Relaxed structures: P63/mmc Tb(0001) on R-3m Y2C(0001)

1 cell of Tb(0001) on 1 of Y2C(0001), with [1-210] along [1-210]; the film is strained by −0.7% and −0.7% in the plane and +0.6% along its normal. The learned potential PET-MAD placed the film on the substrate, for up to three pairs of terminations. DFT then relaxed up to 6 Å on each side of the interface, with the rest of the substrate held and the rest of the film rigid, and the same atoms of each slab alone.

The interface (C2Tb5Y4), relaxed in r2SCAN+rVV10:
11
Lattice="3.6102 0 0 -1.8051 3.1265 0 0 0 38.4" pbc="T T F"
Y 0.017 2.097 7.579
C 1.819 1.056 8.873
Y 0.02 0.013 10.258
Y 1.836 1.071 13.633
C 0.031 0.028 14.98
Y 0.028 2.117 16.323
Tb -0.047 0.094 19.583
Tb -0.025 2.186 22.357
Tb -0.023 0.118 25.171
Tb -0.021 2.202 28.045
Tb -0.013 0.112 30.796

The strained slab of P63/mmc Tb(0001) alone (Tb5), relaxed in r2SCAN+rVV10:
5
Lattice="3.6102 0 0 -1.8051 3.1265 0 0 0 25.6" pbc="T T F"
Tb -0.011 0.142 7.176
Tb -0.004 2.237 9.929
Tb -0.002 0.172 12.799
Tb 0 2.255 15.673
Tb 0.009 0.166 18.424
